Relaxed structures from a DFT study of an ordered monolayer of the sulfonic acid C6H6O3S (R-SO3H → RSO3* + H*, R = phenyl, H* on a surface anion) on bare anatase TiO2(101)

They can include metastable forms, forms that only their symmetry keeps from distorting, and reference structures, such as a clean host or a free molecule. Many lattices were held, and may come from another functional. Learned potentials proposed many of the starting structures, and made any amorphous part.

A slab (12 C, 12 H, 38 O, 2 S and 16 Ti atoms), relaxed in rev-vdW-DF2 with the first 12 atoms held:
80
Lattice="1.8875 5.1237 0 -7.5501 0 0 0 0 36" pbc="T T F"
O -3.777 1.525 1
O -0.002 1.525 1
O -5.664 3.627 1.66
O -1.889 3.627 1.66
Ti -3.776 3.12 1.879
Ti -0.001 3.12 1.879
Ti -3.777 0.345 2.408
Ti -0.002 0.345 2.408
O -3.777 5.083 2.402
O -0.002 5.083 2.402
O -3.776 2.171 3.378
O -0.001 2.171 3.378
O -5.661 5.035 4.484
O -1.886 5.035 4.484
Ti -3.772 1.649 5.319
Ti 0.003 1.65 5.32
O -5.66 2.072 5.396
O -1.885 2.072 5.396
O -3.772 3.567 5.988
O 0.003 3.567 5.988
Ti -5.659 3.928 6.086
Ti -1.885 3.928 6.088
O -3.772 0.638 6.89
O 0.002 0.638 6.89
O -5.657 3.56 8.053
O -1.882 3.56 8.053
Ti -3.771 0.248 8.81
Ti 0.004 0.248 8.81
O -5.659 0.651 8.933
O -1.884 0.65 8.934
O -3.77 2.117 9.568
O 0.005 2.117 9.568
Ti -5.658 2.492 9.693
Ti -1.883 2.491 9.695
O -5.664 4.34 10.412
O -1.889 4.34 10.412
O -5.65 2.18 11.643
O -1.875 2.18 11.643
Ti -5.656 4.04 12.322
Ti -1.881 4.041 12.323
O -3.776 4.436 12.414
O -0.001 4.436 12.414
O -3.775 0.729 13.156
O -0.001 0.729 13.156
Ti -5.69 1.128 13.292
Ti -1.915 1.128 13.294
O -5.674 2.96 13.973
O -1.899 2.96 13.973
H -5.731 3.367 14.902
H -1.957 3.367 14.902
O -5.665 0.432 15.115
O -1.889 0.432 15.115
O -5.875 4.264 16.246
O -2.1 4.264 16.246
S -4.697 0.423 16.299
S -0.922 0.423 16.3
O -3.961 1.668 16.299
O -0.187 1.668 16.301
C -5.538 0.374 17.869
C -1.764 0.373 17.869
H -3.71 3.354 17.93
H 0.065 3.353 17.929
H -5.595 2.512 18.02
H -1.821 2.511 18.022
C -5.781 1.571 18.534
C -2.007 1.57 18.534
C -3.892 4.273 18.483
C -0.118 4.272 18.483
C -6.26 1.538 19.842
C -2.486 1.536 19.843
C -4.371 4.258 19.793
C -0.596 4.256 19.793
H -4.559 3.305 20.283
H -0.784 3.303 20.282
H -6.449 2.471 20.369
H -2.675 2.469 20.37
C -6.495 0.322 20.478
C -2.72 0.32 20.478
H -6.87 0.301 21.505
H -3.095 0.298 21.505

A slab (12 C, 12 H, 38 O, 2 S and 16 Ti atoms), relaxed in rev-vdW-DF2 with the first 12 atoms held:
80
Lattice="1.8875 5.1237 0 -7.5501 0 0 0 0 36" pbc="T T F"
O -3.777 1.525 1
O -0.002 1.525 1
O -5.664 3.627 1.66
O -1.889 3.627 1.66
Ti -3.776 3.12 1.879
Ti -0.001 3.12 1.879
Ti -3.777 0.345 2.408
Ti -0.002 0.345 2.408
O -3.777 5.083 2.402
O -0.002 5.083 2.402
O -3.776 2.171 3.378
O -0.001 2.171 3.378
O -5.66 5.036 4.478
O -1.886 5.033 4.481
Ti -3.77 1.646 5.331
Ti 0.001 1.655 5.319
O -5.66 2.073 5.389
O -1.885 2.065 5.401
O -3.771 3.563 5.989
O 0.002 3.568 5.977
Ti -5.659 3.927 6.069
Ti -1.886 3.938 6.078
O -3.783 0.627 6.891
O 0.016 0.634 6.887
O -5.673 3.546 8.033
O -1.868 3.552 8.05
Ti -3.761 0.22 8.847
Ti -0.005 0.246 8.801
O -5.658 0.614 8.949
O -1.881 0.64 8.916
O -3.768 2.119 9.507
O 0.005 2.092 9.58
Ti -5.651 2.474 9.642
Ti -1.883 2.502 9.673
O -5.697 4.309 10.391
O -1.844 4.313 10.437
O -1.977 2.11 11.609
O -5.564 2.161 11.601
Ti -5.673 4.078 12.292
Ti -1.898 3.951 12.438
O -3.754 4.457 12.395
O -0.004 4.319 12.535
O -0.002 0.815 12.816
Ti -5.665 1.135 13.17
Ti -1.921 1.148 13.24
O -3.774 0.634 13.348
O -5.464 2.948 13.905
O -2.06 2.875 13.957
H -5.383 3.162 14.876
O -6.277 0.638 15.128
O -1.189 0.578 15.1
H -2.222 3.342 15.368
S 0.015 1.206 15.748
O 0.025 2.646 15.72
O -2.428 3.644 16.356
O -4.843 3.212 16.555
O -3.275 1.369 16.919
S -3.527 2.787 17.017
H 0.303 4.301 17.124
C -0.112 0.724 17.448
C 0.878 4.865 17.858
H -6.283 2.273 18.001
C -6.944 1.487 18.366
H -1.911 4.857 18.38
C -3.317 3.256 18.72
C -2.449 4.266 19.124
C 0.74 4.628 19.224
H -4.654 1.681 19.321
H 0.06 3.848 19.557
C 0.432 1.253 19.731
C -4.014 2.492 19.658
C -0.44 0.257 20.161
H -6.575 1.858 20.46
C -2.269 4.484 20.495
H -3.445 0.12 20.819
C -3.857 2.747 21.017
H -0.572 0.066 21.23
C -2.973 3.741 21.44
H -4.412 2.152 21.747
H -2.824 3.928 22.507

A slab (12 C, 12 H, 38 O, 2 S and 16 Ti atoms), relaxed in rev-vdW-DF2 with the first 12 atoms held:
80
Lattice="1.8875 5.1237 0 -7.5501 0 0 0 0 36" pbc="T T F"
O -3.777 1.525 1
O -0.002 1.525 1
O -5.664 3.627 1.66
O -1.889 3.627 1.66
Ti -3.776 3.12 1.879
Ti -0.001 3.12 1.879
Ti -3.777 0.345 2.408
Ti -0.002 0.345 2.408
O -3.777 5.083 2.402
O -0.002 5.083 2.402
O -3.776 2.171 3.378
O -0.001 2.171 3.378
O -5.661 5.035 4.49
O -1.888 5.037 4.481
Ti 0.004 1.643 5.322
Ti -3.774 1.654 5.314
O -5.661 2.071 5.402
O -1.885 2.073 5.393
O -3.774 3.567 5.991
O 0.003 3.567 5.989
Ti -5.662 3.926 6.104
Ti -1.883 3.925 6.084
O -3.767 0.642 6.885
O 0 0.639 6.899
O -1.883 3.567 8.046
O -5.664 3.564 8.07
Ti 0.007 0.235 8.819
Ti -3.774 0.269 8.793
O -1.879 0.649 8.947
O -5.662 0.659 8.933
O -3.772 2.119 9.571
O 0.004 2.124 9.575
Ti -5.663 2.481 9.74
Ti -1.88 2.498 9.683
O -5.62 4.332 10.439
O -1.907 4.362 10.392
O -1.873 2.229 11.624
O -5.685 2.158 11.68
Ti -5.67 4.022 12.346
Ti -1.856 4.124 12.287
O 0.025 4.54 12.348
O -3.777 4.416 12.501
O -3.771 0.801 13.098
O -0.004 0.683 13.285
Ti -1.879 1.203 13.264
Ti -5.673 1.092 13.393
O -1.632 3.045 13.891
O -5.83 2.927 13.992
H -1.513 3.374 14.842
H -5.926 3.38 14.894
O -5.489 0.319 15.194
O -2.113 0.812 15.17
O -3.928 3.11 15.976
O 1.391 4.422 16.115
S -3.241 4.358 16.208
S -1.063 0.633 16.268
O -0.177 1.775 16.258
O -1.788 4.188 16.25
H -5.375 1.987 17.251
C -3.715 5.03 17.782
C -1.794 0.574 17.893
H 0.142 3.551 17.926
C -5.614 1.273 18.039
H -1.834 2.707 18.113
H -4.045 3.054 18.537
C -0.048 4.453 18.507
C -1.995 1.75 18.605
C -4.04 4.111 18.776
C -5.976 1.697 19.319
H -6.022 2.761 19.528
C -2.376 1.677 19.948
C -0.406 4.396 19.852
C -4.367 4.55 20.057
C -6.289 0.79 20.328
H -0.497 3.426 20.341
H -2.552 2.597 20.506
C -2.524 0.443 20.573
H -4.618 3.823 20.834
H -6.573 1.151 21.321
H -2.811 0.392 21.627

A slab (12 C, 12 H, 54 O, 2 S and 24 Ti atoms), relaxed in rev-vdW-DF2 with the first 18 atoms held:
104
Lattice="-9.4376 5.1237 0 -1.8875 -5.1237 0 0 0 36" pbc="T T F"
O -1.889 -3.598 1
O -7.552 1.525 1
O -3.777 1.525 1
O -7.552 -1.496 1.66
O -3.777 -1.496 1.66
O -9.44 3.627 1.66
Ti -5.664 -2.004 1.879
Ti -1.889 -2.004 1.879
Ti -7.551 3.12 1.879
Ti -1.89 -4.779 2.408
O -9.439 -0.04 2.402
O -5.664 -0.04 2.402
O -1.889 -0.04 2.402
Ti -7.552 0.345 2.408
Ti -3.777 0.345 2.408
O -5.664 -2.953 3.378
O -1.889 -2.953 3.378
O -7.552 2.171 3.378
O -7.552 -0.091 4.472
O -3.773 -0.093 4.485
O -9.441 5.031 4.483
Ti -1.893 -3.472 5.325
Ti -3.769 1.631 5.329
Ti -7.554 1.658 5.316
O -3.775 -3.057 5.397
O -9.441 2.066 5.396
O -5.662 2.065 5.39
O -5.662 -1.558 5.985
O -1.886 -1.563 5.989
Ti -7.543 -1.2 6.048
O -7.553 3.562 5.977
Ti -3.779 -1.195 6.101
Ti -9.442 3.933 6.072
O -1.893 -4.496 6.892
O -7.553 0.629 6.877
O -3.767 0.628 6.897
O -7.559 -1.58 8.021
O -3.765 -1.58 8.053
O -9.432 3.552 8.054
Ti -1.895 -4.878 8.824
Ti -7.559 0.249 8.789
Ti -3.759 0.193 8.85
O -9.436 0.645 8.922
O -5.664 0.623 8.911
O -1.882 0.606 8.966
O -5.654 -3.022 9.529
O -1.888 -3.011 9.543
O -7.549 2.093 9.571
Ti -5.646 2.467 9.602
Ti -3.781 -2.64 9.73
Ti -9.437 2.497 9.66
O -7.563 -0.82 10.375
O -3.807 -0.822 10.438
O -9.397 4.324 10.431
O -3.762 -3.022 11.635
O -9.509 2.149 11.628
O -5.591 2.141 11.577
Ti -7.556 -1.09 12.26
O -1.897 -0.721 12.417
Ti -9.492 4.054 12.358
Ti -3.755 -1.18 12.456
O -9.441 -0.749 12.493
O -5.657 -0.748 12.474
O -7.55 0.778 12.811
Ti -5.664 1.118 13.143
Ti -9.411 1.128 13.19
O -1.87 -4.449 13.273
O -3.799 0.705 13.251
Ti -3.801 -3.939 13.362
O -5.645 2.907 13.903
O -3.762 -2.224 13.983
O -9.499 2.908 13.963
H -7.541 -1.939 14.871
H -9.608 3.298 14.908
O -8.756 0.601 15.135
O -6.261 0.623 15.119
O -1.958 0.363 15.178
S -7.503 0.276 15.881
H -3.631 -1.404 16.15
O -9.767 4.02 16.247
O -7.484 -1.129 16.288
S -1.167 0.09 16.44
O -2.352 -3.867 16.924
C -3.534 -1.091 17.192
C -7.5 1.273 17.333
H -9.665 1.43 17.375
H -5.338 1.263 17.484
C -2.438 -0.329 17.606
H -5.372 -2.018 17.816
C -6.278 1.582 17.937
C -8.724 1.673 17.871
C -4.5 -1.442 18.135
C -2.291 0.09 18.931
C -8.714 2.424 19.046
C -6.293 2.327 19.114
H -1.435 0.707 19.212
C -4.363 -1.041 19.466
H -9.664 2.77 19.463
H -5.348 2.589 19.595
C -7.506 2.751 19.664
C -3.262 -0.276 19.864
H -5.127 -1.311 20.2
H -7.505 3.353 20.576
H -3.165 0.049 20.902

A slab (12 C, 12 H, 54 O, 2 S and 24 Ti atoms), relaxed in rev-vdW-DF2 with the first 18 atoms held:
104
Lattice="-5.6626 -5.1237 0 5.6626 -5.1237 0 0 0 36" pbc="T T F"
O -0.002 -8.722 1
O -1.889 -3.598 1
O 1.886 -3.598 1
O -1.889 -6.62 1.66
O 1.886 -6.62 1.66
O -0.002 -1.496 1.66
Ti -0.001 -7.128 1.879
Ti -1.889 -2.004 1.879
Ti 1.886 -2.004 1.879
Ti -0.002 -9.903 2.408
O -3.777 -5.164 2.402
O -0.002 -5.164 2.402
O 3.773 -5.164 2.402
Ti -1.89 -4.779 2.408
Ti 1.885 -4.779 2.408
O -0.001 -8.077 3.378
O -1.889 -2.953 3.378
O 1.886 -2.953 3.378
O -1.89 -5.211 4.481
O 1.885 -5.21 4.481
O -0.001 -0.088 4.484
Ti -0.004 -8.599 5.329
Ti -1.886 -3.464 5.322
Ti 1.884 -3.468 5.317
O -1.891 -8.172 5.393
O 1.887 -8.174 5.397
O -0.001 -3.048 5.396
O -3.777 -6.677 5.986
O -0.004 -6.678 5.983
O 3.775 -6.679 5.986
Ti -1.89 -6.31 6.069
Ti 1.883 -6.318 6.076
Ti 0 -1.182 6.087
O -0.008 -9.608 6.893
O -1.884 -4.488 6.886
O 1.887 -4.481 6.888
O 1.88 -6.683 8.036
O -1.892 -6.687 8.052
O 0.006 -1.56 8.052
Ti -0.008 -10.015 8.848
Ti -1.879 -4.866 8.815
Ti 1.88 -4.866 8.8
O -3.777 -4.489 8.931
O 0.005 -4.477 8.938
O 3.767 -4.465 8.933
O -0.002 -8.126 9.548
O -1.888 -3.002 9.521
O 1.885 -3.004 9.587
Ti 1.885 -7.77 9.652
Ti -1.889 -7.739 9.658
Ti -0.001 -2.604 9.692
O -1.884 -5.9 10.423
O 1.904 -5.932 10.393
O -0.023 -0.788 10.432
O -1.833 -8.069 11.632
O 1.901 -8.112 11.603
O -0.073 -2.97 11.614
Ti -1.845 -6.168 12.345
Ti 1.868 -6.209 12.281
O -3.78 -5.813 12.43
Ti -0.017 -1.13 12.447
O 0.008 -5.876 12.459
O 3.763 -5.827 12.506
O 1.874 -4.327 12.868
O -0.038 -9.51 13.231
Ti -3.806 -4.014 13.229
Ti 3.728 -3.959 13.196
O -1.85 -4.424 13.254
Ti 0.022 -3.883 13.279
O 1.904 -7.325 13.911
O -1.911 -7.295 13.968
O 0.017 -2.192 13.96
H 1.921 -7.063 14.892
H -2.077 -6.886 14.887
O -3.833 -4.593 15.128
O 0.646 -4.553 15.185
O 3.13 -4.474 15.214
S 1.893 -4.906 15.93
O -2.32 -6.137 16.241
O 1.912 -6.33 16.269
H 0.227 -1.363 16.264
S -3.048 -4.866 16.394
O -2.239 -3.75 16.82
C 0.255 -0.859 17.235
H -1.85 -8.333 17.3
C 1.837 -4.067 17.474
C -4.355 -5.122 17.566
H -0.153 -4.835 17.862
C 2.929 -3.332 17.925
H -1.601 -1.711 17.897
C -0.773 -1.048 18.157
C 0.694 -4.272 18.258
C -4.313 -4.446 18.786
H -3.49 -3.761 18.996
C 2.86 -2.755 19.195
C 4.924 -5.51 19.388
C 0.655 -3.706 19.528
H -1.962 -7.282 19.556
C 0.316 -9.775 19.703
C 1.733 -2.945 19.993
H 4.107 -5.65 20.101
H -0.234 -3.839 20.149
H 0.33 -9.248 20.66
H 1.685 -2.484 20.983

A slab (12 C, 12 H, 54 O, 2 S and 24 Ti atoms), relaxed in rev-vdW-DF2 with the first 18 atoms held:
104
Lattice="-9.4376 5.1237 0 -1.8875 -5.1237 0 0 0 36" pbc="T T F"
O -1.889 -3.598 1
O -7.552 1.525 1
O -3.777 1.525 1
O -7.552 -1.496 1.66
O -3.777 -1.496 1.66
O -9.44 3.627 1.66
Ti -5.664 -2.004 1.879
Ti -1.889 -2.004 1.879
Ti -7.551 3.12 1.879
Ti -1.89 -4.779 2.408
O -9.439 -0.04 2.402
O -5.664 -0.04 2.402
O -1.889 -0.04 2.402
Ti -7.552 0.345 2.408
Ti -3.777 0.345 2.408
O -5.664 -2.953 3.378
O -1.889 -2.953 3.378
O -7.552 2.171 3.378
O -7.552 -0.093 4.483
O -3.775 -0.092 4.487
O -9.437 5.037 4.472
Ti -1.894 -3.45 5.326
Ti -7.548 1.645 5.323
Ti -3.776 1.632 5.328
O -3.778 -3.058 5.403
O -9.437 2.071 5.39
O -5.665 2.065 5.396
O -5.665 -1.559 5.984
O -1.888 -1.559 5.981
O -7.549 3.564 5.985
Ti -9.432 3.944 6.033
Ti -7.546 -1.198 6.075
Ti -3.787 -1.194 6.103
O -1.889 -4.491 6.883
O -7.546 0.624 6.891
O -3.786 0.63 6.901
O -9.439 3.556 8.017
O -7.538 -1.585 8.053
O -3.777 -1.581 8.051
Ti -1.907 -4.859 8.817
Ti -7.543 0.207 8.814
Ti -3.773 0.194 8.85
O -9.437 0.621 8.918
O -1.893 0.622 8.933
O -5.664 0.608 8.961
O -1.884 -3.026 9.544
O -7.545 2.107 9.507
O -5.67 -3.027 9.571
Ti -9.422 2.495 9.552
Ti -3.792 -2.646 9.728
Ti -5.661 2.462 9.687
O -7.569 -0.819 10.429
O -3.774 -0.828 10.438
O -9.462 4.303 10.408
O -9.358 2.107 11.535
O -3.775 -3.04 11.612
O -5.703 2.114 11.651
Ti -7.565 -1.162 12.34
Ti -9.516 4.059 12.333
Ti -3.796 -1.217 12.439
O -5.681 -0.741 12.44
O -9.453 -0.778 12.454
O -1.907 -0.811 12.484
Ti -9.418 1.122 13.005
O -1.876 -4.426 13.087
O -7.587 0.646 13.224
O -3.784 0.676 13.221
Ti -5.654 1.057 13.304
Ti -3.822 -3.968 13.364
O -9.502 2.829 13.94
O -3.848 -2.251 13.96
O -5.654 2.886 13.977
H -10.093 2.85 14.743
H -7.499 -1.819 14.909
O -5.713 0.441 15.176
O -1.655 0.444 15.196
O -1.592 -3.314 15.821
O -7.404 -0.984 16.212
O -7.709 1.474 16.193
S -2.808 -3.938 16.334
S -6.798 0.355 16.261
O -3.736 -3.086 17.043
C -0.404 -0.085 17.45
H -9.698 0.65 17.499
H -2.37 -0.991 17.557
H -5.345 -1.666 17.704
C -5.884 0.431 17.771
C -10.414 -0.057 17.92
C -1.352 -0.98 17.95
H -6.267 2.537 18.011
C -5.279 -0.729 18.257
C -5.796 1.652 18.439
C -0.965 -1.872 18.948
C -8.166 4.183 18.938
H -1.688 -2.597 19.33
H -9.034 -0.916 19.331
C -9.097 3.276 19.448
C -4.572 -0.657 19.456
C -5.096 1.702 19.645
H -4.086 -1.556 19.843
C -4.485 0.552 20.151
H -8.801 2.575 20.233
H -5.015 2.649 20.184
H -3.93 0.6 21.091

A slab (6 C, 6 H, 35 O, 1 S and 16 Ti atoms), relaxed in rev-vdW-DF2 with the first 12 atoms held:
64
Lattice="1.8875 5.1237 0 -7.5501 0 0 0 0 36" pbc="T T F"
O -3.777 1.525 1
O -0.002 1.525 1
O -5.664 3.627 1.66
O -1.889 3.627 1.66
Ti -3.776 3.12 1.879
Ti -0.001 3.12 1.879
Ti -3.777 0.345 2.408
Ti -0.002 0.345 2.408
O -3.777 5.083 2.402
O -0.002 5.083 2.402
O -3.776 2.171 3.378
O -0.001 2.171 3.378
O -5.663 5.033 4.482
O -1.885 5.036 4.478
Ti 0.006 1.647 5.336
Ti -3.776 1.66 5.32
O -5.66 2.067 5.399
O -1.886 2.074 5.39
O -3.774 3.569 5.974
O 0.003 3.564 5.993
Ti -5.662 3.943 6.078
Ti -1.884 3.931 6.061
O -3.766 0.634 6.887
O -0.003 0.626 6.891
O -1.907 3.545 8.031
O -5.64 3.548 8.051
Ti -3.786 0.247 8.802
Ti 0.013 0.209 8.861
O -5.657 0.629 8.932
O -1.887 0.615 8.937
O 0.005 2.115 9.499
O -3.774 2.09 9.588
Ti -1.874 2.47 9.622
Ti -5.663 2.506 9.678
O -5.647 4.309 10.442
O -1.893 4.297 10.392
O -5.772 2.102 11.608
O -1.788 2.132 11.601
Ti -1.914 4.05 12.281
Ti -5.662 3.93 12.487
O -3.78 4.307 12.487
O 0.012 4.399 12.468
O -3.784 0.779 12.826
Ti -1.898 1.11 13.157
Ti -5.68 1.163 13.231
O 0.005 0.646 13.345
O -1.813 2.911 13.933
O -5.687 2.84 13.973
H -1.796 3.148 14.898
O -4.99 0.449 15.134
O -2.505 0.632 15.117
S -3.73 0.276 15.909
H -5.151 2.771 16.145
O -1.714 4.06 16.461
C -4.576 2.609 17.059
C -3.809 1.453 17.224
H -5.152 4.478 17.957
C -4.571 3.561 18.08
C -3.046 1.225 18.372
H -2.468 0.304 18.47
C -3.81 3.354 19.232
C -3.054 2.188 19.38
H -3.802 4.11 20.02
H -2.463 2.028 20.284

A slab (6 C, 6 H, 35 O, 1 S and 16 Ti atoms), relaxed in rev-vdW-DF2 with the first 12 atoms held:
64
Lattice="1.8875 5.1237 0 -7.5501 0 0 0 0 36" pbc="T T F"
O -3.777 1.525 1
O -0.002 1.525 1
O -5.664 3.627 1.66
O -1.889 3.627 1.66
Ti -3.776 3.12 1.879
Ti -0.001 3.12 1.879
Ti -3.777 0.345 2.408
Ti -0.002 0.345 2.408
O -3.777 5.083 2.402
O -0.002 5.083 2.402
O -3.776 2.171 3.378
O -0.001 2.171 3.378
O -5.663 5.034 4.487
O -1.885 5.036 4.477
Ti 0.002 1.649 5.323
Ti -3.772 1.662 5.336
O -5.663 2.073 5.396
O -1.883 2.071 5.396
O -3.773 3.566 5.983
O 0.002 3.569 5.988
Ti -1.883 3.95 6.048
Ti -5.663 3.932 6.08
O -3.78 0.63 6.89
O 0.012 0.629 6.895
O -1.89 3.547 8.026
O -5.657 3.54 8.055
Ti 0.002 0.212 8.819
Ti -3.768 0.228 8.859
O -1.879 0.618 8.919
O -5.661 0.614 8.954
O 0.004 2.102 9.535
O -3.773 2.095 9.552
Ti -1.878 2.508 9.591
Ti -5.666 2.462 9.687
O -5.655 4.299 10.434
O -1.873 4.289 10.419
O -5.685 2.097 11.643
O -1.876 2.08 11.55
Ti -5.665 3.969 12.345
O -3.764 4.375 12.446
Ti -1.858 3.948 12.453
O 0.014 4.321 12.453
Ti -1.88 1.187 13.107
O -0.017 0.642 13.242
O -3.737 0.658 13.24
Ti -5.659 1.048 13.283
O -1.874 2.823 13.923
O -5.617 2.867 13.965
H -5.3 3.181 14.902
O -5.632 0.432 15.166
H 0.398 4.56 15.696
C -1.435 0.384 16.242
O -4.871 3.665 16.213
H -3.566 0.659 16.327
S -4.416 5.05 16.437
C -2.596 1.049 16.625
C -0.203 0.885 16.684
C -0.106 2.049 17.446
C -2.518 2.179 17.443
O -5.433 0.108 17.568
H 0.871 2.408 17.773
H -3.434 2.652 17.787
C -1.282 2.699 17.823
H -1.236 3.601 18.437

A slab (6 C, 6 H, 35 O, 1 S and 16 Ti atoms), relaxed in rev-vdW-DF2 with the first 12 atoms held:
64
Lattice="1.8875 5.1237 0 -7.5501 0 0 0 0 36" pbc="T T F"
O -3.777 1.525 1
O -0.002 1.525 1
O -5.664 3.627 1.66
O -1.889 3.627 1.66
Ti -3.776 3.12 1.879
Ti -0.001 3.12 1.879
Ti -3.777 0.345 2.408
Ti -0.002 0.345 2.408
O -3.777 5.083 2.402
O -0.002 5.083 2.402
O -3.776 2.171 3.378
O -0.001 2.171 3.378
O -5.663 5.033 4.482
O -1.883 5.037 4.479
Ti 0.006 1.648 5.336
Ti -3.776 1.661 5.318
O -5.66 2.068 5.4
O -1.886 2.076 5.389
O -3.774 3.571 5.973
O 0.005 3.564 5.996
Ti -5.661 3.944 6.078
Ti -1.883 3.931 6.063
O -3.766 0.638 6.887
O -0.006 0.627 6.891
O -1.906 3.549 8.031
O -5.629 3.552 8.055
Ti -3.787 0.254 8.797
Ti 0.015 0.212 8.861
O -5.656 0.638 8.931
O -1.887 0.619 8.939
O 0.008 2.124 9.484
O -3.771 2.09 9.607
Ti -1.867 2.473 9.625
Ti -5.661 2.512 9.683
O -5.653 4.316 10.446
O -1.914 4.304 10.384
O -5.792 2.116 11.62
O -1.729 2.151 11.599
Ti -1.94 4.075 12.268
Ti -5.678 3.919 12.492
O -3.798 4.328 12.479
O 0.001 4.391 12.484
O -3.785 0.807 12.789
Ti -1.88 1.11 13.143
Ti -5.674 1.164 13.252
O -0.002 0.666 13.355
O -1.953 2.945 13.937
O -5.662 2.839 13.988
H -2.517 3.174 14.707
O -2.453 0.561 15.049
O -4.928 0.349 15.114
S -3.688 0.706 15.893
H -0.016 3.542 15.984
O -3.785 1.992 16.541
C -0.663 3.522 16.863
C -1.611 4.527 17.077
H 0.164 1.691 17.63
C -0.564 2.488 17.796
C -2.443 4.53 18.2
H -5.056 0.21 18.343
C -1.394 2.472 18.918
C -2.327 3.493 19.122
H -1.32 1.654 19.639
H -2.976 3.475 20
